Relaxed structures from a DFT study of cyclo[C(CH3)(SiCl2)CHCHCHCH] adsorbed on Si-terminated PtSi(011) (axes b < a < c)

They can include metastable forms and reference structures, such as a clean host or a free molecule. Learned potentials proposed many of the starting structures, and made any amorphous part.

A slab (C6Cl2H7Pt48Si49), relaxed in rev-vdW-DF2 with the first 48 atoms held:
112
Lattice="13.2958 0 0 -5.9615 11.8844 0 0 0 25" pbc="T T F"
Si 6.135 1.099 6
Si 12.101 1.52 6
Si 1.321 4.07 6
Si 7.286 4.491 6
Si -3.494 7.041 6
Si 2.472 7.462 6
Si 4.988 10.012 6
Si -2.342 10.433 6
Pt 3.877 0.831 6.859
Pt 8.06 2.352 6.859
Pt -0.938 3.802 6.859
Pt 3.245 5.323 6.859
Pt 7.544 6.773 6.859
Pt -1.569 8.294 6.859
Pt 2.729 9.744 6.859
Pt 6.912 11.265 6.859
Pt 10.164 0.376 7.21
Pt 1.167 1.826 7.21
Pt 5.35 3.347 7.21
Pt 9.648 4.797 7.21
Pt 0.535 6.318 7.21
Pt 4.834 7.768 7.21
Pt -4.279 9.289 7.21
Pt 0.019 10.739 7.21
Si 7.906 0.108 8.069
Si 10.422 2.658 8.069
Si 3.091 3.079 8.069
Si 5.607 5.629 8.069
Si -1.723 6.051 8.069
Si 0.793 8.601 8.069
Si 6.758 9.022 8.069
Si -4.021 11.572 8.069
Si 4.608 0.151 9.099
Si 7.124 2.701 9.099
Si -0.206 3.122 9.099
Si 2.31 5.672 9.099
Si 8.275 6.093 9.099
Si -2.505 8.643 9.099
Si 3.461 9.065 9.099
Si 5.977 11.615 9.099
Pt 0.567 0.984 9.958
Pt 4.866 2.433 9.958
Pt 9.049 3.955 9.958
Pt 0.051 5.405 9.958
Pt 4.234 6.926 9.958
Pt 8.533 8.376 9.958
Pt -0.58 9.897 9.958
Pt 3.719 11.347 9.958
Pt 6.361 4.95 10.237
Pt 1.549 7.91 10.247
Pt 6.951 0.468 10.259
Pt 11.178 1.964 10.259
Pt 2.135 3.431 10.267
Pt -2.675 6.411 10.265
Pt 5.798 9.385 10.289
Pt -3.268 10.88 10.266
Si 2.858 1.286 11.135
Si 8.953 1.627 11.113
Si -1.968 4.264 11.108
Si 4.086 4.652 11.117
Si 6.508 7.248 11.118
Si -0.691 7.594 11.1
Si 1.701 10.211 11.117
Si 7.8 10.548 11.133
Si -0.409 1.186 12.297
Si 5.552 1.623 12.291
Si 8.055 4.178 12.266
Si 0.73 4.565 12.263
Si 3.25 7.143 12.315
Si 9.2 7.603 12.279
Si -1.573 10.151 12.291
Si 4.412 10.51 12.308
Pt 5.694 3.959 12.897
Pt 10.56 0.951 13.037
Pt 10.022 5.399 13.023
Pt 0.887 6.897 12.962
Pt 1.57 2.386 13.065
Pt 5.203 8.302 13.149
Pt -3.878 9.905 13.052
Pt 0.409 11.334 13.058
Pt 7.856 1.882 13.188
Pt -1.227 3.363 13.172
Pt 7.268 6.366 13.177
Pt -1.796 7.846 13.186
Pt 2.428 9.322 13.19
Pt 6.701 10.776 13.225
Pt 3.613 0.457 13.262
Pt 2.991 4.904 13.386
Si -1.031 5.675 14.083
Si 1.31 0.149 14.171
Si 3.909 2.77 14.171
Si 9.799 3.123 14.151
Si 7.517 8.631 14.184
Si 0.147 9.07 14.157
Si 2.697 11.611 14.159
Si 5.079 5.986 14.254
Si 2.433 5.105 15.698
H 6.554 2.261 16.061
C 4.406 3.05 16.055
C 5.903 3.136 16.107
H 7.377 4.726 16.135
C 5.185 5.385 16.143
C 6.33 4.417 16.152
Cl 0.811 4.019 16.461
Cl 2.165 7.043 16.454
C 3.984 4.475 16.57
H 3.971 2.245 16.668
H 5.307 6.26 16.8
C 3.86 4.451 18.101
H 3.057 3.769 18.417
H 3.628 5.454 18.489
H 4.804 4.112 18.555

A slab (C6Cl2H7Pt48Si49), relaxed in rev-vdW-DF2 with the first 48 atoms held:
112
Lattice="13.2958 0 0 -5.9615 11.8844 0 0 0 25" pbc="T T F"
Si 6.135 1.099 6
Si 12.101 1.52 6
Si 1.321 4.07 6
Si 7.286 4.491 6
Si -3.494 7.041 6
Si 2.472 7.462 6
Si 4.988 10.012 6
Si -2.342 10.433 6
Pt 3.877 0.831 6.859
Pt 8.06 2.352 6.859
Pt -0.938 3.802 6.859
Pt 3.245 5.323 6.859
Pt 7.544 6.773 6.859
Pt -1.569 8.294 6.859
Pt 2.729 9.744 6.859
Pt 6.912 11.265 6.859
Pt 10.164 0.376 7.21
Pt 1.167 1.826 7.21
Pt 5.35 3.347 7.21
Pt 9.648 4.797 7.21
Pt 0.535 6.318 7.21
Pt 4.834 7.768 7.21
Pt -4.279 9.289 7.21
Pt 0.019 10.739 7.21
Si 7.906 0.108 8.069
Si 10.422 2.658 8.069
Si 3.091 3.079 8.069
Si 5.607 5.629 8.069
Si -1.723 6.051 8.069
Si 0.793 8.601 8.069
Si 6.758 9.022 8.069
Si -4.021 11.572 8.069
Si 4.608 0.151 9.099
Si 7.124 2.701 9.099
Si -0.206 3.122 9.099
Si 2.31 5.672 9.099
Si 8.275 6.093 9.099
Si -2.505 8.643 9.099
Si 3.461 9.065 9.099
Si 5.977 11.615 9.099
Pt 0.567 0.984 9.958
Pt 4.866 2.433 9.958
Pt 9.049 3.955 9.958
Pt 0.051 5.405 9.958
Pt 4.234 6.926 9.958
Pt 8.533 8.376 9.958
Pt -0.58 9.897 9.958
Pt 3.719 11.347 9.958
Pt 11.205 1.969 10.219
Pt 2.134 3.442 10.248
Pt 6.937 0.453 10.259
Pt 6.355 4.945 10.26
Pt -2.679 6.394 10.303
Pt 1.545 7.912 10.287
Pt 5.798 9.379 10.261
Pt -3.269 10.887 10.267
Si 8.924 1.673 10.979
Si 2.846 1.3 11.12
Si 4.115 4.621 11.115
Si 6.503 7.242 11.132
Si -0.701 7.602 11.118
Si 7.798 10.536 11.121
Si -1.944 4.247 11.162
Si 1.688 10.206 11.167
Si -0.424 1.188 12.26
Si 5.459 1.636 12.273
Si 8.016 4.206 12.277
Si 0.716 4.616 12.277
Si 3.202 7.196 12.306
Si 9.203 7.543 12.291
Si -1.558 10.14 12.296
Si 4.371 10.512 12.317
Pt 10.521 0.974 12.81
Pt 7.761 1.904 13.014
Pt 1.524 2.423 12.978
Pt 5.686 3.96 13.023
Pt -3.89 9.869 13.028
Pt 9.978 5.322 13.141
Pt 0.882 6.924 13.087
Pt 5.195 8.355 13.073
Pt 0.391 11.336 13.12
Pt 3.56 0.421 13.219
Pt 2.997 4.881 13.2
Pt 7.235 6.37 13.218
Pt -1.808 7.859 13.226
Pt 6.68 10.783 13.194
Pt 2.429 9.396 13.311
Pt -1.23 3.387 13.412
Si 1.29 0.123 14.143
Si 9.714 2.925 14.107
Si -1.044 5.74 14.076
Si 2.701 11.83 14.136
Si 3.786 2.727 14.173
Si 4.942 6.098 14.172
Si 7.501 8.655 14.182
Si 0.125 9.116 14.211
Si -0.965 3.063 15.726
C 9.146 0.655 15.908
C 9.555 2.193 15.916
Cl -0.937 5.361 16.338
H 8.767 2.778 16.419
H 8.235 0.491 16.515
C 4.367 11.864 16.518
H 4.431 10.778 16.613
C 10.885 2.282 16.746
Cl 0.79 2.602 16.751
C 11.275 0.832 16.931
H 12.212 0.542 17.409
H 10.332 4.018 17.97
C 10.691 2.986 18.101
H 9.948 2.432 18.696
H 11.629 3.017 18.676

A slab (C6Cl2H7Pt48Si49), relaxed in rev-vdW-DF2 with the first 48 atoms held:
112
Lattice="13.2958 0 0 -5.9615 11.8844 0 0 0 25" pbc="T T F"
Si 6.135 1.099 6
Si 12.101 1.52 6
Si 1.321 4.07 6
Si 7.286 4.491 6
Si -3.494 7.041 6
Si 2.472 7.462 6
Si 4.988 10.012 6
Si -2.342 10.433 6
Pt 3.877 0.831 6.859
Pt 8.06 2.352 6.859
Pt -0.938 3.802 6.859
Pt 3.245 5.323 6.859
Pt 7.544 6.773 6.859
Pt -1.569 8.294 6.859
Pt 2.729 9.744 6.859
Pt 6.912 11.265 6.859
Pt 10.164 0.376 7.21
Pt 1.167 1.826 7.21
Pt 5.35 3.347 7.21
Pt 9.648 4.797 7.21
Pt 0.535 6.318 7.21
Pt 4.834 7.768 7.21
Pt -4.279 9.289 7.21
Pt 0.019 10.739 7.21
Si 7.906 0.108 8.069
Si 10.422 2.658 8.069
Si 3.091 3.079 8.069
Si 5.607 5.629 8.069
Si -1.723 6.051 8.069
Si 0.793 8.601 8.069
Si 6.758 9.022 8.069
Si -4.021 11.572 8.069
Si 4.608 0.151 9.099
Si 7.124 2.701 9.099
Si -0.206 3.122 9.099
Si 2.31 5.672 9.099
Si 8.275 6.093 9.099
Si -2.505 8.643 9.099
Si 3.461 9.065 9.099
Si 5.977 11.615 9.099
Pt 0.567 0.984 9.958
Pt 4.866 2.433 9.958
Pt 9.049 3.955 9.958
Pt 0.051 5.405 9.958
Pt 4.234 6.926 9.958
Pt 8.533 8.376 9.958
Pt -0.58 9.897 9.958
Pt 3.719 11.347 9.958
Pt 1.533 7.883 10.23
Pt 5.815 9.384 10.248
Pt -3.27 10.874 10.248
Pt 11.167 1.966 10.281
Pt 2.138 3.45 10.267
Pt 6.362 4.938 10.257
Pt -2.676 6.42 10.265
Pt 6.929 0.46 10.376
Si 1.737 10.187 11.013
Si 2.833 1.301 11.088
Si 8.939 1.649 11.138
Si -1.967 4.278 11.126
Si 4.131 4.615 11.117
Si 6.529 7.237 11.111
Si -0.706 7.596 11.127
Si 7.797 10.557 11.118
Si -0.444 1.232 12.288
Si 5.546 1.68 12.254
Si 8.085 4.231 12.289
Si 0.703 4.621 12.294
Si 3.249 7.157 12.263
Si 9.222 7.611 12.301
Si -1.578 10.168 12.307
Si 4.413 10.571 12.27
Pt 1.537 2.446 13.034
Pt 5.75 3.97 13.024
Pt 0.896 6.936 13.008
Pt 5.241 8.374 12.99
Pt -3.903 9.918 13.045
Pt 10.521 0.969 13.107
Pt 10.058 5.442 13.051
Pt 2.424 9.363 13.08
Pt 3.566 0.474 13.167
Pt 7.861 1.97 13.232
Pt -1.244 3.391 13.208
Pt 3.013 4.894 13.195
Pt 7.269 6.375 13.2
Pt 6.693 10.824 13.206
Pt -1.759 7.897 13.266
Pt 0.346 11.426 13.323
Si 3.809 2.775 14.114
Si 2.681 11.631 14.123
Si 1.274 0.199 14.163
Si 9.798 3.19 14.199
Si -0.983 5.698 14.169
Si 4.981 6.126 14.156
Si 7.484 8.666 14.165
Si 0.235 9.052 14.194
Si -0.063 11.787 15.635
H 2.473 7.552 15.843
H 4.31 9.387 15.768
C 2.281 8.624 15.915
C 3.242 9.584 15.872
C 0.906 9.212 16.045
C 2.662 10.967 15.96
Cl 6.122 1.827 16.425
Cl -1.899 11.121 16.398
C 1.211 10.685 16.486
H 3.216 11.649 16.624
H 0.242 8.69 16.75
C 1.189 10.791 18.019
H 1.445 11.809 18.345
H 0.193 10.544 18.415
H 1.919 10.091 18.457

A slab (C6Cl2H7Pt48Si49), relaxed in rev-vdW-DF2 with the first 48 atoms held:
112
Lattice="13.2958 0 0 -5.9615 11.8844 0 0 0 25" pbc="T T F"
Si 6.135 1.099 6
Si 12.101 1.52 6
Si 1.321 4.07 6
Si 7.286 4.491 6
Si -3.494 7.041 6
Si 2.472 7.462 6
Si 4.988 10.012 6
Si -2.342 10.433 6
Pt 3.877 0.831 6.859
Pt 8.06 2.352 6.859
Pt -0.938 3.802 6.859
Pt 3.245 5.323 6.859
Pt 7.544 6.773 6.859
Pt -1.569 8.294 6.859
Pt 2.729 9.744 6.859
Pt 6.912 11.265 6.859
Pt 10.164 0.376 7.21
Pt 1.167 1.826 7.21
Pt 5.35 3.347 7.21
Pt 9.648 4.797 7.21
Pt 0.535 6.318 7.21
Pt 4.834 7.768 7.21
Pt -4.279 9.289 7.21
Pt 0.019 10.739 7.21
Si 7.906 0.108 8.069
Si 10.422 2.658 8.069
Si 3.091 3.079 8.069
Si 5.607 5.629 8.069
Si -1.723 6.051 8.069
Si 0.793 8.601 8.069
Si 6.758 9.022 8.069
Si -4.021 11.572 8.069
Si 4.608 0.151 9.099
Si 7.124 2.701 9.099
Si -0.206 3.122 9.099
Si 2.31 5.672 9.099
Si 8.275 6.093 9.099
Si -2.505 8.643 9.099
Si 3.461 9.065 9.099
Si 5.977 11.615 9.099
Pt 0.567 0.984 9.958
Pt 4.866 2.433 9.958
Pt 9.049 3.955 9.958
Pt 0.051 5.405 9.958
Pt 4.234 6.926 9.958
Pt 8.533 8.376 9.958
Pt -0.58 9.897 9.958
Pt 3.719 11.347 9.958
Pt 11.162 1.942 10.231
Pt 2.148 3.442 10.248
Pt 6.359 4.931 10.248
Pt 6.953 0.478 10.265
Pt 1.538 7.908 10.281
Pt 5.805 9.392 10.267
Pt -3.266 10.88 10.257
Pt -2.7 6.402 10.376
Si -1.93 4.246 11.014
Si 2.862 1.295 11.111
Si 8.924 1.653 11.128
Si 4.13 4.615 11.118
Si 6.501 7.243 11.088
Si -0.69 7.591 11.139
Si 1.7 10.22 11.126
Si 7.798 10.558 11.117
Si -0.418 1.214 12.263
Si 5.556 1.669 12.301
Si 8.052 4.224 12.308
Si 0.745 4.628 12.27
Si 3.224 7.174 12.288
Si 9.214 7.622 12.254
Si -1.543 10.172 12.29
Si 4.371 10.563 12.294
Pt 10.527 0.993 13.009
Pt 1.574 2.432 12.991
Pt 5.726 3.975 13.045
Pt 5.205 8.388 13.034
Pt -3.878 9.912 13.024
Pt -1.242 3.419 13.08
Pt 0.893 6.911 13.107
Pt 0.43 11.384 13.052
Pt 3.602 0.433 13.2
Pt 3.026 4.882 13.206
Pt 7.234 6.416 13.167
Pt -1.767 7.912 13.233
Pt 2.424 9.332 13.208
Pt 6.681 10.835 13.195
Pt 7.871 1.954 13.267
Pt 9.976 5.483 13.324
Si -0.986 5.687 14.125
Si 7.477 8.717 14.113
Si 1.315 0.183 14.156
Si 3.818 2.724 14.164
Si 9.867 3.107 14.196
Si 4.942 6.141 14.163
Si 0.17 9.132 14.199
Si 2.685 11.64 14.17
Si 9.564 5.845 15.635
H 0.648 3.453 15.784
H 12.109 1.613 15.852
C 11.915 2.685 15.923
C -0.422 3.646 15.884
C 10.538 3.27 16.047
C -1.005 5.029 15.965
Cl 7.728 5.174 16.395
Cl -3.515 7.769 16.428
C 10.838 4.744 16.488
H -0.455 5.716 16.626
H 9.875 2.747 16.753
C 10.815 4.85 18.02
H -2.229 5.869 18.348
H 9.819 4.6 18.416
H -1.75 4.152 18.459

A slab (C6Cl2H7Pt48Si49), relaxed in rev-vdW-DF2 with the first 48 atoms held:
112
Lattice="13.2958 0 0 -5.9615 11.8844 0 0 0 25" pbc="T T F"
Si 6.135 1.099 6
Si 12.101 1.52 6
Si 1.321 4.07 6
Si 7.286 4.491 6
Si -3.494 7.041 6
Si 2.472 7.462 6
Si 4.988 10.012 6
Si -2.342 10.433 6
Pt 3.877 0.831 6.859
Pt 8.06 2.352 6.859
Pt -0.938 3.802 6.859
Pt 3.245 5.323 6.859
Pt 7.544 6.773 6.859
Pt -1.569 8.294 6.859
Pt 2.729 9.744 6.859
Pt 6.912 11.265 6.859
Pt 10.164 0.376 7.21
Pt 1.167 1.826 7.21
Pt 5.35 3.347 7.21
Pt 9.648 4.797 7.21
Pt 0.535 6.318 7.21
Pt 4.834 7.768 7.21
Pt -4.279 9.289 7.21
Pt 0.019 10.739 7.21
Si 7.906 0.108 8.069
Si 10.422 2.658 8.069
Si 3.091 3.079 8.069
Si 5.607 5.629 8.069
Si -1.723 6.051 8.069
Si 0.793 8.601 8.069
Si 6.758 9.022 8.069
Si -4.021 11.572 8.069
Si 4.608 0.151 9.099
Si 7.124 2.701 9.099
Si -0.206 3.122 9.099
Si 2.31 5.672 9.099
Si 8.275 6.093 9.099
Si -2.505 8.643 9.099
Si 3.461 9.065 9.099
Si 5.977 11.615 9.099
Pt 0.567 0.984 9.958
Pt 4.866 2.433 9.958
Pt 9.049 3.955 9.958
Pt 0.051 5.405 9.958
Pt 4.234 6.926 9.958
Pt 8.533 8.376 9.958
Pt -0.58 9.897 9.958
Pt 3.719 11.347 9.958
Pt 6.945 0.475 10.247
Pt -3.24 10.897 10.245
Pt 11.167 1.974 10.257
Pt 2.137 3.424 10.291
Pt 6.357 4.949 10.281
Pt -2.689 6.403 10.255
Pt 1.554 7.916 10.287
Pt 5.787 9.367 10.252
Si 7.772 10.587 10.975
Si 8.927 1.654 11.113
Si -1.976 4.269 11.132
Si 4.116 4.617 11.124
Si -0.684 7.554 11.082
Si 1.721 10.223 11.11
Si 2.856 1.298 11.228
Si 6.491 7.237 11.169
Si -1.627 10.154 12.215
Si -0.455 1.242 12.285
Si 5.481 1.68 12.297
Si 8.005 4.228 12.309
Si 0.7 4.595 12.313
Si 3.219 7.177 12.305
Si 9.154 7.533 12.296
Si 4.314 10.562 12.272
Pt -3.945 9.864 12.835
Pt 10.504 0.999 13.021
Pt 6.619 10.818 13.009
Pt 0.352 11.361 12.962
Pt 5.693 3.993 13.059
Pt 9.997 5.39 13.059
Pt 0.885 6.923 13.102
Pt -1.818 7.819 13.141
Pt 5.186 8.368 13.1
Pt 7.79 1.908 13.184
Pt 1.509 2.356 13.166
Pt -1.255 3.4 13.22
Pt 2.971 4.882 13.2
Pt 2.417 9.373 13.243
Pt 7.227 6.434 13.315
Pt 3.58 0.386 13.495
Si 0.108 9.111 13.944
Si 7.493 8.843 14.148
Si -4.727 11.838 14.127
Si 3.808 2.804 14.187
Si 9.741 3.125 14.175
Si -1.019 5.679 14.19
Si 4.916 6.149 14.22
Si 2.647 11.671 14.175
Si -2.038 11.565 15.713
C 7.813 9.604 15.933
C -4.928 11.091 15.918
Cl -0.695 9.618 16.008
H 6.795 9.584 16.368
H -5.669 11.732 16.426
C 8.778 8.878 16.807
C -3.617 11.08 16.788
Cl 5.203 0.849 16.886
H 8.66 7.819 17.046
C -3.53 9.657 17.264
H 2.152 1.231 17.606
H -2.737 9.324 17.937
C 2.229 0.191 17.96
H -4.641 11.838 18.537
H 3.093 0.128 18.634
